Relaxed surfaces of La6IrO12 (R-3)

Miller indices refer to the conventional cell with roughly a = 10.3 Å, c = 10.0 Å. A slab's termination, or an adsorbate's site, needn't be the most stable one. Unless it was free, the lattice is the bulk crystal's, which may come from another functional.

A (0001) slab (6 Ir, 36 La and 72 O atoms), relaxed in r2SCAN:
114
Lattice="10.3079 0 0 0 17.8539 0 0 0 24.3604" pbc="T T F"
O 1.144 4.74 8.034
O 8.685 5.566 8.035
O 0.476 7.55 8.034
O 6.298 13.667 8.034
O 3.531 14.493 8.035
O 5.63 16.477 8.034
O 2.051 0.316 8.245
O 9.008 1.619 8.245
O 4.401 6.993 8.244
O 7.205 9.243 8.245
O 3.855 10.546 8.245
O 9.555 15.92 8.244
La 0.844 2.251 8.719
La 6.68 7.07 8.718
La 2.782 8.533 8.718
La 5.998 11.178 8.719
La 1.526 15.997 8.718
La 7.936 17.46 8.718
Ir 0 5.951 8.962
Ir 5.154 14.878 8.962
La 4.264 0.555 9.1
La 7.695 3.416 9.1
La 3.502 4.957 9.1
La 9.418 9.482 9.1
La 2.541 12.343 9.1
La 8.656 13.884 9.1
O 6.461 1.32 9.473
O 3.066 2.672 9.473
O 5.933 4.937 9.473
O 1.307 10.247 9.473
O 8.22 11.598 9.473
O 0.78 13.864 9.473
O 9.842 4.312 10.064
O 1.652 6.367 10.064
O 9.122 7.173 10.065
O 4.688 13.239 10.064
O 6.806 15.294 10.064
O 3.968 16.1 10.065
O 0.539 1.562 11.125
O 6.238 7.68 11.125
O 3.532 8.612 11.124
O 5.693 10.489 11.125
O 1.084 16.607 11.125
O 8.686 17.539 11.124
O 4.347 0.903 11.427
O 7.352 3.313 11.426
O 3.763 4.711 11.427
O 9.501 9.83 11.427
O 2.198 12.24 11.426
O 8.917 13.638 11.427
La 6.705 1.136 11.962
La 2.785 2.551 11.962
La 5.971 5.24 11.962
La 1.551 10.063 11.962
La 7.939 11.478 11.962
La 0.817 14.167 11.962
Ir 0 0 12.18
Ir 5.154 8.927 12.18
La 9.491 3.687 12.398
La 2.369 6.376 12.398
La 8.756 7.791 12.399
La 4.337 12.614 12.398
La 7.523 15.302 12.398
La 3.603 16.718 12.399
O 1.391 4.216 12.934
O 8.11 5.614 12.934
O 0.807 8.024 12.934
O 6.545 13.143 12.934
O 2.956 14.541 12.934
O 5.961 16.951 12.934
O 1.622 0.315 13.236
O 9.224 1.247 13.236
O 4.615 7.365 13.235
O 6.776 9.242 13.236
O 4.07 10.174 13.236
O 9.769 16.292 13.235
O 6.34 1.754 14.295
O 3.502 2.56 14.296
O 5.62 4.615 14.296
O 1.186 10.681 14.295
O 8.656 11.486 14.296
O 0.466 13.542 14.296
O 9.528 3.99 14.887
O 2.088 6.255 14.888
O 9.001 7.607 14.887
O 4.374 12.917 14.887
O 7.242 15.182 14.888
O 3.847 16.534 14.887
La 1.652 3.97 15.26
La 7.767 5.511 15.261
La 0.89 8.372 15.26
La 6.806 12.897 15.26
La 2.613 14.438 15.261
La 6.044 17.299 15.26
Ir 5.154 2.976 15.398
Ir 0 11.903 15.398
La 2.372 0.394 15.642
La 8.782 1.857 15.642
La 4.31 6.676 15.641
La 7.526 9.32 15.642
La 3.628 10.784 15.642
La 9.464 15.603 15.641
O 0.753 1.934 16.116
O 6.453 7.308 16.116
O 3.103 8.611 16.115
O 5.907 10.861 16.116
O 1.299 16.235 16.116
O 8.257 17.538 16.115
O 4.678 1.377 16.326
O 6.777 3.361 16.326
O 4.01 4.187 16.326
O 9.832 10.304 16.326
O 1.623 12.288 16.326
O 9.164 13.114 16.326

A (0001) slab with H added as an adsorbate (1 H, 6 Ir, 36 La and 72 O atoms, net moment 0.6 μB), relaxed in r2SCAN with the first 58 atoms held:
115
Lattice="10.3079 0 0 0 17.8539 0 0 0 24.3604" pbc="T T F"
O 1.144 4.74 6.784
O 8.685 5.566 6.785
O 0.476 7.55 6.784
O 6.298 13.667 6.784
O 3.531 14.493 6.785
O 5.63 16.477 6.784
O 2.051 0.316 6.995
O 9.008 1.619 6.995
O 4.401 6.993 6.994
O 7.205 9.243 6.995
O 3.855 10.546 6.995
O 9.555 15.92 6.994
La 0.844 2.251 7.469
La 6.68 7.07 7.468
La 2.782 8.533 7.468
La 5.998 11.178 7.469
La 1.526 15.997 7.468
La 7.936 17.46 7.468
Ir 0 5.951 7.712
Ir 5.154 14.878 7.712
La 7.695 3.416 7.85
La 2.541 12.343 7.85
La 4.264 0.555 7.85
La 3.502 4.957 7.85
La 9.418 9.482 7.85
La 8.656 13.884 7.85
O 6.461 1.32 8.223
O 3.066 2.672 8.223
O 5.933 4.937 8.223
O 1.307 10.247 8.223
O 8.22 11.598 8.223
O 0.78 13.864 8.223
O 9.842 4.312 8.814
O 1.652 6.367 8.814
O 9.122 7.173 8.815
O 4.688 13.239 8.814
O 6.806 15.294 8.814
O 3.968 16.1 8.815
O 0.539 1.562 9.875
O 6.238 7.68 9.875
O 3.532 8.612 9.874
O 5.693 10.489 9.875
O 1.084 16.607 9.875
O 8.686 17.539 9.874
O 4.347 0.903 10.177
O 7.352 3.313 10.176
O 3.763 4.711 10.177
O 9.501 9.83 10.177
O 2.198 12.24 10.176
O 8.917 13.638 10.177
La 6.705 1.136 10.712
La 2.785 2.551 10.712
La 5.971 5.24 10.712
La 1.551 10.063 10.712
La 7.939 11.478 10.712
La 0.817 14.167 10.712
Ir 0 0 10.93
Ir 5.154 8.927 10.93
La 9.495 3.677 11.139
La 2.372 6.386 11.145
La 8.748 7.8 11.136
La 4.341 12.603 11.142
La 7.526 15.312 11.145
La 3.592 16.714 11.147
O 1.394 4.21 11.701
O 8.117 5.614 11.685
O 0.806 8.025 11.687
O 6.548 13.147 11.685
O 2.955 14.535 11.685
O 5.966 16.974 11.707
O 1.645 0.322 11.994
O 9.201 1.274 11.986
O 4.612 7.336 11.986
O 6.788 9.24 11.991
O 4.061 10.179 11.991
O 9.762 16.288 11.995
O 3.495 2.555 13.035
O 1.18 10.681 13.049
O 6.355 1.8 13.111
O 5.664 4.596 13.095
O 8.656 11.483 13.054
O 0.461 13.536 13.054
O 2.085 6.257 13.647
O 9.005 7.605 13.638
O 4.379 12.913 13.639
O 7.237 15.182 13.646
O 3.853 16.509 13.644
O 9.527 3.987 13.666
La 1.631 3.989 14.022
La 7.812 5.558 13.999
La 0.896 8.382 14.01
La 6.802 12.898 14.008
La 2.616 14.423 14.009
La 6.042 17.285 14.031
Ir 5.07 2.945 14.108
Ir 10.306 11.898 14.153
La 2.371 0.36 14.386
La 8.858 1.796 14.352
La 4.323 6.688 14.368
La 7.527 9.333 14.385
La 3.634 10.78 14.386
La 9.466 15.575 14.386
O 0.779 1.937 14.885
O 6.469 7.299 14.885
O 3.107 8.608 14.867
O 5.91 10.862 14.877
O 1.298 16.215 14.879
O 8.262 17.524 14.89
O 4.633 1.328 15.072
O 3.994 4.176 15.086
O 9.829 10.297 15.082
O 1.621 12.28 15.082
O 9.16 13.109 15.085
O 6.788 3.343 15.281
H 6.462 3.306 16.186

A (0001) slab with H added as an adsorbate (1 H, 6 Ir, 36 La and 72 O atoms, net moment 0.2 μB), relaxed in r2SCAN with the first 58 atoms held:
115
Lattice="10.3079 0 0 0 17.8539 0 0 0 24.3604" pbc="T T F"
O 1.144 4.74 6.784
O 8.685 5.566 6.785
O 0.476 7.55 6.784
O 6.298 13.667 6.784
O 3.531 14.493 6.785
O 5.63 16.477 6.784
O 2.051 0.316 6.995
O 9.008 1.619 6.995
O 4.401 6.993 6.994
O 7.205 9.243 6.995
O 3.855 10.546 6.995
O 9.555 15.92 6.994
La 0.844 2.251 7.469
La 6.68 7.07 7.468
La 2.782 8.533 7.468
La 5.998 11.178 7.469
La 1.526 15.997 7.468
La 7.936 17.46 7.468
Ir 0 5.951 7.712
Ir 5.154 14.878 7.712
La 7.695 3.416 7.85
La 2.541 12.343 7.85
La 4.264 0.555 7.85
La 3.502 4.957 7.85
La 9.418 9.482 7.85
La 8.656 13.884 7.85
O 6.461 1.32 8.223
O 3.066 2.672 8.223
O 5.933 4.937 8.223
O 1.307 10.247 8.223
O 8.22 11.598 8.223
O 0.78 13.864 8.223
O 9.842 4.312 8.814
O 1.652 6.367 8.814
O 9.122 7.173 8.815
O 4.688 13.239 8.814
O 6.806 15.294 8.814
O 3.968 16.1 8.815
O 0.539 1.562 9.875
O 6.238 7.68 9.875
O 3.532 8.612 9.874
O 5.693 10.489 9.875
O 1.084 16.607 9.875
O 8.686 17.539 9.874
O 4.347 0.903 10.177
O 7.352 3.313 10.176
O 3.763 4.711 10.177
O 9.501 9.83 10.177
O 2.198 12.24 10.176
O 8.917 13.638 10.177
La 6.705 1.136 10.712
La 2.785 2.551 10.712
La 5.971 5.24 10.712
La 1.551 10.063 10.712
La 7.939 11.478 10.712
La 0.817 14.167 10.712
Ir 0 0 10.93
Ir 5.154 8.927 10.93
La 9.518 3.658 11.063
La 8.729 7.783 11.147
La 4.346 12.604 11.137
La 7.532 15.32 11.135
La 3.582 16.717 11.136
La 2.372 6.387 11.153
O 1.39 4.203 11.742
O 8.138 5.573 11.737
O 0.786 8.012 11.701
O 6.548 13.16 11.695
O 2.953 14.539 11.694
O 5.959 16.961 11.701
O 1.664 0.324 11.996
O 9.197 1.339 11.98
O 4.594 7.327 12.003
O 6.804 9.24 11.992
O 4.047 10.196 11.994
O 9.749 16.272 11.998
O 3.594 2.561 13.038
O 5.633 4.588 13.032
O 1.153 10.69 13.046
O 6.382 1.753 13.067
O 8.64 11.501 13.061
O 0.454 13.553 13.057
H 10.023 5.158 13.4
O 4.372 12.938 13.646
O 2.052 6.246 13.676
O 8.961 7.585 13.665
O 7.229 15.214 13.675
O 3.845 16.537 13.655
O 9.713 4.343 13.832
La 0.839 8.392 14.023
La 6.788 12.923 14.015
La 2.612 14.434 14.009
La 6.042 17.293 14.012
La 1.9 3.927 14.081
La 7.592 5.591 14.074
Ir 5.221 2.969 14.152
Ir 10.294 11.917 14.153
La 8.797 1.85 14.318
La 2.343 0.354 14.357
La 4.248 6.79 14.386
La 7.521 9.378 14.366
La 3.612 10.807 14.362
La 9.468 15.604 14.355
O 0.758 1.994 14.785
O 8.29 17.618 14.834
O 6.404 7.368 14.905
O 3.035 8.647 14.894
O 5.891 10.882 14.864
O 1.292 16.239 14.88
O 4.711 1.405 15.096
O 6.87 3.377 15.055
O 4.105 4.214 15.103
O 9.812 10.317 15.084
O 1.615 12.295 15.074
O 9.156 13.132 15.083

A (0001) slab (6 Ir, 36 La and 72 O atoms), relaxed in HSE06+D4 with the first 58 atoms held:
114
Lattice="10.3079 0 0 0 17.8539 0 0 0 24.3604" pbc="T T F"
O 1.144 4.74 6.784
O 8.685 5.566 6.785
O 0.476 7.55 6.784
O 6.298 13.667 6.784
O 3.531 14.493 6.785
O 5.63 16.477 6.784
O 2.051 0.316 6.995
O 9.008 1.619 6.995
O 4.401 6.993 6.994
O 7.205 9.243 6.995
O 3.855 10.546 6.995
O 9.555 15.92 6.994
La 0.844 2.251 7.469
La 6.68 7.07 7.468
La 2.782 8.533 7.468
La 5.998 11.178 7.469
La 1.526 15.997 7.468
La 7.936 17.46 7.468
Ir 0 5.951 7.712
Ir 5.154 14.878 7.712
La 7.695 3.416 7.85
La 2.541 12.343 7.85
La 4.264 0.555 7.85
La 3.502 4.957 7.85
La 9.418 9.482 7.85
La 8.656 13.884 7.85
O 6.461 1.32 8.223
O 3.066 2.672 8.223
O 5.933 4.937 8.223
O 1.307 10.247 8.223
O 8.22 11.598 8.223
O 0.78 13.864 8.223
O 9.842 4.312 8.814
O 1.652 6.367 8.814
O 9.122 7.173 8.815
O 4.688 13.239 8.814
O 6.806 15.294 8.814
O 3.968 16.1 8.815
O 0.539 1.562 9.875
O 6.238 7.68 9.875
O 3.532 8.612 9.874
O 5.693 10.489 9.875
O 1.084 16.607 9.875
O 8.686 17.539 9.874
O 4.347 0.903 10.177
O 7.352 3.313 10.176
O 3.763 4.711 10.177
O 9.501 9.83 10.177
O 2.198 12.24 10.176
O 8.917 13.638 10.177
La 6.705 1.136 10.712
La 2.785 2.551 10.712
La 5.971 5.24 10.712
La 1.551 10.063 10.712
La 7.939 11.478 10.712
La 0.817 14.167 10.712
Ir 0 0 10.93
Ir 5.154 8.927 10.93
La 9.486 3.694 11.119
La 2.366 6.368 11.119
La 8.764 7.791 11.119
La 4.332 12.621 11.119
La 7.52 15.295 11.119
La 3.61 16.718 11.119
O 1.384 4.215 11.651
O 8.112 5.621 11.652
O 0.812 8.018 11.651
O 6.538 13.142 11.651
O 2.958 14.548 11.652
O 5.966 16.945 11.651
O 1.609 0.302 11.966
O 9.242 1.242 11.966
O 4.611 7.382 11.966
O 6.763 9.229 11.966
O 4.088 10.169 11.966
O 9.765 16.309 11.966
O 6.328 1.745 13.005
O 3.501 2.575 13.005
O 5.633 4.607 13.005
O 1.174 10.672 13.005
O 8.655 11.501 13.005
O 0.479 13.534 13.005
O 9.521 3.99 13.588
O 2.093 6.251 13.589
O 9.003 7.614 13.589
O 4.367 12.917 13.588
O 7.247 15.178 13.589
O 3.849 16.541 13.589
La 1.649 3.971 13.949
La 7.768 5.514 13.949
La 0.891 8.371 13.949
La 6.803 12.898 13.949
La 2.614 14.441 13.949
La 6.045 17.298 13.949
Ir 5.154 2.976 14.103
Ir 0 11.903 14.103
La 2.362 0.384 14.329
La 8.795 1.854 14.329
La 4.305 6.691 14.329
La 7.516 9.311 14.329
La 3.641 10.781 14.329
La 9.459 15.617 14.329
O 0.758 1.935 14.792
O 6.451 7.304 14.791
O 3.099 8.617 14.792
O 5.912 10.862 14.792
O 1.297 16.231 14.791
O 8.253 17.544 14.792
O 4.672 1.397 15.009
O 6.763 3.349 15.01
O 4.027 4.183 15.01
O 9.826 10.324 15.009
O 1.609 12.276 15.01
O 9.181 13.11 15.01

A (0001) slab with H added as an adsorbate (1 H, 6 Ir, 36 La and 72 O atoms, net moment 1 μB), relaxed in HSE06+D4 with the first 58 atoms held:
115
Lattice="10.3079 0 0 0 17.8539 0 0 0 24.3604" pbc="T T F"
O 1.144 4.74 6.784
O 8.685 5.566 6.785
O 0.476 7.55 6.784
O 6.298 13.667 6.784
O 3.531 14.493 6.785
O 5.63 16.477 6.784
O 2.051 0.316 6.995
O 9.008 1.619 6.995
O 4.401 6.993 6.994
O 7.205 9.243 6.995
O 3.855 10.546 6.995
O 9.555 15.92 6.994
La 0.844 2.251 7.469
La 6.68 7.07 7.468
La 2.782 8.533 7.468
La 5.998 11.178 7.469
La 1.526 15.997 7.468
La 7.936 17.46 7.468
Ir 0 5.951 7.712
Ir 5.154 14.878 7.712
La 7.695 3.416 7.85
La 2.541 12.343 7.85
La 4.264 0.555 7.85
La 3.502 4.957 7.85
La 9.418 9.482 7.85
La 8.656 13.884 7.85
O 6.461 1.32 8.223
O 3.066 2.672 8.223
O 5.933 4.937 8.223
O 1.307 10.247 8.223
O 8.22 11.598 8.223
O 0.78 13.864 8.223
O 9.842 4.312 8.814
O 1.652 6.367 8.814
O 9.122 7.173 8.815
O 4.688 13.239 8.814
O 6.806 15.294 8.814
O 3.968 16.1 8.815
O 0.539 1.562 9.875
O 6.238 7.68 9.875
O 3.532 8.612 9.874
O 5.693 10.489 9.875
O 1.084 16.607 9.875
O 8.686 17.539 9.874
O 4.347 0.903 10.177
O 7.352 3.313 10.176
O 3.763 4.711 10.177
O 9.501 9.83 10.177
O 2.198 12.24 10.176
O 8.917 13.638 10.177
La 6.705 1.136 10.712
La 2.785 2.551 10.712
La 5.971 5.24 10.712
La 1.551 10.063 10.712
La 7.939 11.478 10.712
La 0.817 14.167 10.712
Ir 0 0 10.93
Ir 5.154 8.927 10.93
La 9.485 3.692 11.115
La 2.364 6.367 11.119
La 8.765 7.798 11.114
La 4.332 12.616 11.118
La 7.516 15.298 11.13
La 3.612 16.713 11.126
O 8.131 5.625 11.639
O 6.538 13.143 11.648
O 2.958 14.542 11.643
O 1.382 4.213 11.653
O 0.815 8.018 11.651
O 5.971 16.969 11.667
O 1.596 0.299 11.967
O 9.231 1.248 11.962
O 4.609 7.382 11.96
O 6.761 9.228 11.968
O 4.087 10.167 11.965
O 9.761 16.313 11.969
O 6.343 1.814 13.04
O 3.449 2.54 12.994
O 5.674 4.681 13.042
O 1.172 10.667 13.003
O 8.652 11.493 13.008
O 0.474 13.525 13.005
O 9.519 3.976 13.598
O 2.096 6.242 13.591
O 9.006 7.619 13.581
O 4.371 12.904 13.583
O 7.251 15.168 13.592
O 3.848 16.5 13.575
La 7.8 5.552 13.933
La 0.905 8.371 13.949
La 6.799 12.901 13.947
La 2.614 14.429 13.948
Ir 5.071 2.945 14.045
La 1.64 3.97 13.95
La 6.022 17.322 13.979
Ir -0.001 11.894 14.104
La 8.872 1.803 14.311
La 4.332 6.668 14.305
La 7.524 9.323 14.335
La 3.651 10.77 14.333
La 9.462 15.598 14.339
La 2.395 0.363 14.355
O 0.778 1.932 14.815
O 6.464 7.308 14.811
O 3.113 8.609 14.774
O 5.917 10.861 14.804
O 1.297 16.192 14.812
O 8.259 17.535 14.811
O 4.608 1.255 14.956
O 4.016 4.148 15.012
O 9.828 10.31 15.01
O 1.606 12.261 15.012
O 9.181 13.098 15.016
O 6.794 3.339 15.201
H 6.488 3.248 16.106

A (0001) slab (6 Ir, 36 La and 72 O atoms), relaxed in RPBE:
114
Lattice="10.4388 0 0 -0.0006 18.0805 0 0 0 24.4822" pbc="T T F"
O 1.149 4.788 8.037
O 8.792 5.651 8.035
O 0.498 7.64 8.036
O 6.368 13.829 8.036
O 3.572 14.691 8.036
O 5.716 16.681 8.036
O 9.136 1.657 8.249
O 7.305 9.34 8.25
O 3.916 10.698 8.25
O 9.654 16.124 8.25
O 2.086 0.3 8.25
O 4.435 7.084 8.25
La 0.873 2.251 8.731
La 6.732 7.158 8.73
La 2.833 8.672 8.731
La 6.092 11.291 8.731
La 1.512 16.198 8.73
La 8.052 17.712 8.731
Ir -0.001 6.026 8.975
Ir 5.219 15.067 8.975
La 4.318 0.553 9.133
La 7.8 3.463 9.132
La 3.538 5.025 9.133
La 9.537 9.593 9.132
La 2.581 12.503 9.132
La 8.758 14.065 9.133
O 6.537 1.326 9.486
O 3.099 2.716 9.486
O 6.022 4.999 9.486
O 1.318 10.367 9.486
O 8.318 11.756 9.486
O 0.802 14.04 9.486
O 9.938 4.367 10.103
O 1.685 6.424 10.105
O 9.249 7.289 10.103
O 4.719 13.407 10.104
O 6.906 15.464 10.104
O 4.03 16.33 10.103
O 0.588 1.567 11.167
O 6.281 7.749 11.166
O 3.568 8.766 11.166
O 5.807 10.607 11.166
O 1.062 16.789 11.166
O 8.787 17.807 11.166
O 4.391 0.922 11.485
O 7.445 3.342 11.485
O 3.822 4.777 11.485
O 9.61 9.962 11.485
O 2.225 12.382 11.485
O 9.041 13.817 11.485
La 6.777 1.152 12.023
La 2.829 2.595 12.023
La 6.052 5.294 12.023
La 1.557 10.192 12.023
La 8.047 11.634 12.023
La 0.832 14.334 12.023
Ir 0 0 12.241
Ir 5.219 9.04 12.241
La 9.606 3.747 12.459
La 2.391 6.446 12.459
La 8.881 7.888 12.459
La 4.386 12.787 12.459
La 7.61 15.486 12.459
La 3.661 16.929 12.459
O 1.397 4.264 12.997
O 8.213 5.699 12.997
O 0.828 8.119 12.998
O 6.616 13.303 12.997
O 2.994 14.739 12.997
O 6.047 17.159 12.997
O 1.651 0.274 13.317
O 9.376 1.292 13.316
O 4.631 7.473 13.316
O 6.871 9.314 13.316
O 4.157 10.332 13.317
O 9.85 16.514 13.316
O 6.408 1.751 14.379
O 3.532 2.616 14.378
O 5.719 4.673 14.378
O 1.189 10.791 14.379
O 8.753 11.656 14.377
O 0.5 13.714 14.379
O 9.637 4.041 14.996
O 2.121 6.325 14.996
O 9.121 7.714 14.996
O 4.417 13.081 14.996
O 7.339 15.365 14.996
O 3.901 16.754 14.996
La 1.68 4.016 15.349
La 7.857 5.577 15.35
La 6.9 13.056 15.349
La 2.638 14.618 15.35
La 6.121 17.528 15.35
La 0.901 8.488 15.35
Ir 5.22 3.014 15.508
Ir 0 12.054 15.508
La 2.386 0.369 15.751
La 8.926 1.882 15.752
La 4.346 6.789 15.751
La 7.605 9.408 15.751
La 3.707 10.922 15.752
La 9.565 15.829 15.751
O 0.784 1.957 16.232
O 6.522 7.383 16.233
O 3.133 8.74 16.232
O 6.003 10.997 16.232
O 1.302 16.423 16.233
O 8.352 17.781 16.232
O 4.722 1.4 16.446
O 6.866 3.389 16.447
O 4.071 4.251 16.446
O 9.941 10.44 16.446
O 1.646 12.43 16.447
O 9.289 13.292 16.445

A (0001) slab with H added as an adsorbate (1 H, 6 Ir, 36 La and 72 O atoms, net moment 0.5 μB), relaxed in RPBE with the first 70 atoms held:
115
Lattice="10.4388 0 0 -0.0006 18.0805 0 0 0 24.4822" pbc="T T F"
O 1.149 4.788 6.787
O 8.792 5.651 6.785
O 0.498 7.64 6.786
O 6.368 13.829 6.786
O 3.572 14.691 6.786
O 5.716 16.681 6.786
O 2.086 0.3 7
O 9.136 1.657 6.999
O 4.435 7.084 7
O 7.305 9.34 7
O 3.916 10.698 7
O 9.654 16.124 7
La 0.873 2.251 7.481
La 6.732 7.158 7.48
La 2.833 8.672 7.481
La 6.092 11.291 7.481
La 1.512 16.198 7.48
La 8.052 17.712 7.481
Ir -0.001 6.026 7.725
Ir 5.219 15.067 7.725
La 4.318 0.553 7.883
La 7.8 3.463 7.882
La 3.538 5.025 7.883
La 9.537 9.593 7.882
La 2.581 12.503 7.882
La 8.758 14.065 7.883
O 6.537 1.326 8.236
O 3.099 2.716 8.236
O 6.022 4.999 8.236
O 1.318 10.367 8.236
O 8.318 11.756 8.236
O 0.802 14.04 8.236
O 9.938 4.367 8.853
O 1.685 6.424 8.855
O 9.249 7.289 8.853
O 4.719 13.407 8.854
O 6.906 15.464 8.854
O 4.03 16.33 8.853
O 0.588 1.567 9.917
O 6.281 7.749 9.916
O 3.568 8.766 9.916
O 5.807 10.607 9.916
O 1.062 16.789 9.916
O 8.787 17.807 9.916
O 4.391 0.922 10.235
O 7.445 3.342 10.235
O 3.822 4.777 10.235
O 9.61 9.962 10.235
O 2.225 12.382 10.235
O 9.041 13.817 10.235
La 6.777 1.152 10.773
La 2.829 2.595 10.773
La 6.052 5.294 10.773
La 1.557 10.192 10.773
La 8.047 11.634 10.773
La 0.832 14.334 10.773
Ir 0 0 10.991
Ir 5.219 9.04 10.991
La 9.606 3.747 11.209
La 2.391 6.446 11.209
La 8.881 7.888 11.209
La 4.386 12.787 11.209
La 7.61 15.486 11.209
La 3.661 16.929 11.209
O 1.397 4.264 11.747
O 8.213 5.699 11.747
O 0.828 8.119 11.748
O 6.616 13.303 11.747
O 2.994 14.739 11.747
O 6.047 17.159 11.747
O 1.69 0.287 12.075
O 9.348 1.325 12.076
O 4.623 7.447 12.073
O 6.893 9.312 12.073
O 4.144 10.349 12.076
O 9.841 16.501 12.08
O 5.726 4.68 13.121
O 1.177 10.797 13.134
O 8.747 11.655 13.136
O 0.492 13.717 13.137
O 6.355 1.741 13.188
O 3.578 2.615 13.181
O 9.646 4.06 13.767
O 2.104 6.33 13.759
O 9.131 7.696 13.766
O 4.421 13.092 13.76
O 7.311 15.363 13.755
O 3.897 16.76 13.775
La 1.667 4.032 14.113
La 7.904 5.621 14.115
La 0.902 8.495 14.102
La 6.891 13.041 14.102
La 2.633 14.598 14.1
La 6.134 17.453 14.094
Ir 5.241 3.121 14.214
Ir 10.433 12.053 14.262
La 2.285 0.32 14.453
La 8.912 1.875 14.464
La 4.34 6.83 14.492
La 7.6 9.419 14.479
La 3.705 10.923 14.482
La 9.556 15.799 14.48
O 0.767 1.96 14.989
O 6.533 7.389 14.983
O 3.122 8.75 15.001
O 5.999 10.996 14.985
O 1.278 16.397 14.996
O 8.341 17.77 14.981
O 6.866 3.422 15.212
O 4.067 4.324 15.194
O 9.937 10.442 15.202
O 1.643 12.433 15.198
O 9.277 13.294 15.199
O 4.693 1.411 15.409
H 4.838 1.707 16.322

A (0001) slab with H added as an adsorbate (1 H, 6 Ir, 36 La and 72 O atoms, net moment 2.1 μB), relaxed in RPBE with the first 70 atoms held:
115
Lattice="10.4388 0 0 -0.0006 18.0805 0 0 0 24.4822" pbc="T T F"
O 1.149 4.788 6.787
O 8.792 5.651 6.785
O 0.498 7.64 6.786
O 6.368 13.829 6.786
O 3.572 14.691 6.786
O 5.716 16.681 6.786
O 2.086 0.3 7
O 9.136 1.657 6.999
O 4.435 7.084 7
O 7.305 9.34 7
O 3.916 10.698 7
O 9.654 16.124 7
La 0.873 2.251 7.481
La 6.732 7.158 7.48
La 2.833 8.672 7.481
La 6.092 11.291 7.481
La 1.512 16.198 7.48
La 8.052 17.712 7.481
Ir -0.001 6.026 7.725
Ir 5.219 15.067 7.725
La 4.318 0.553 7.883
La 7.8 3.463 7.882
La 3.538 5.025 7.883
La 9.537 9.593 7.882
La 2.581 12.503 7.882
La 8.758 14.065 7.883
O 6.537 1.326 8.236
O 3.099 2.716 8.236
O 6.022 4.999 8.236
O 1.318 10.367 8.236
O 8.318 11.756 8.236
O 0.802 14.04 8.236
O 9.938 4.367 8.853
O 1.685 6.424 8.855
O 9.249 7.289 8.853
O 4.719 13.407 8.854
O 6.906 15.464 8.854
O 4.03 16.33 8.853
O 0.588 1.567 9.917
O 6.281 7.749 9.916
O 3.568 8.766 9.916
O 5.807 10.607 9.916
O 1.062 16.789 9.916
O 8.787 17.807 9.916
O 4.391 0.922 10.235
O 7.445 3.342 10.235
O 3.822 4.777 10.235
O 9.61 9.962 10.235
O 2.225 12.382 10.235
O 9.041 13.817 10.235
La 6.777 1.152 10.773
La 2.829 2.595 10.773
La 6.052 5.294 10.773
La 1.557 10.192 10.773
La 8.047 11.634 10.773
La 0.832 14.334 10.773
Ir 0 0 10.991
Ir 5.219 9.04 10.991
La 9.606 3.747 11.209
La 2.391 6.446 11.209
La 8.881 7.888 11.209
La 4.386 12.787 11.209
La 7.61 15.486 11.209
La 3.661 16.929 11.209
O 1.397 4.264 11.747
O 8.213 5.699 11.747
O 0.828 8.119 11.748
O 6.616 13.303 11.747
O 2.994 14.739 11.747
O 6.047 17.159 11.747
O 1.671 0.269 12.078
O 9.352 1.304 12.087
O 4.625 7.421 12.08
O 6.947 9.325 12.073
O 4.185 10.31 12.08
O 9.849 16.394 12.07
O 6.392 1.776 13.133
O 3.528 2.619 13.139
O 5.712 4.676 13.14
O 1.157 10.744 13.177
O 8.741 11.506 13.237
O 0.735 13.49 13.336
O 4.435 13.06 13.647
O 9.64 4.061 13.761
O 2.07 6.334 13.755
O 7.263 15.431 13.76
O 3.939 16.77 13.793
O 9.123 7.788 13.856
La 1.666 4.007 14.103
La 7.85 5.539 14.11
La 0.955 8.437 14.086
La 6.79 13.151 14.142
La 6.132 17.572 14.106
Ir 10.28 12.071 14.153
La 2.817 14.718 14.21
Ir 5.21 3.023 14.262
La 7.376 9.29 14.416
La 2.373 0.395 14.474
La 8.926 1.892 14.485
La 4.314 6.731 14.461
La 9.543 15.903 14.486
La 3.73 10.963 14.607
O 0.777 1.97 14.991
O 6.474 7.312 15.01
O 3.153 8.734 14.982
O 6.006 11.027 15.032
O 9.101 13.458 14.982
O 1.319 16.437 14.962
O 8.347 17.811 15.031
O 4.714 1.424 15.214
O 6.865 3.408 15.197
O 4.044 4.262 15.196
O 0.093 11.032 15.574
O 2.701 12.838 15.876
H 2.029 12.719 16.564
